Relaxed crystal structures

Pd3Se4 (R-3m), relaxed in r2SCAN+rVV10:
{"group": "R-3m", "cell": {"a": 3.749, "c": 33.604}, "sites": [["Pd", "3a", 0, 0, 0], ["Pd", "6c", 0, 0, 0.1437], ["Se", "6c", 0, 0, 0.295], ["Se", "6c", 0, 0, 0.4432]]}

Pd3S4 (R-3m), relaxed in r2SCAN+rVV10:
{"group": "R-3m", "cell": {"a": 3.579, "c": 32.805}, "sites": [["Pd", "3a", 0, 0, 0], ["Pd", "6c", 0, 0, 0.1409], ["S", "6c", 0, 0, 0.2962], ["S", "6c", 0, 0, 0.4426]]}
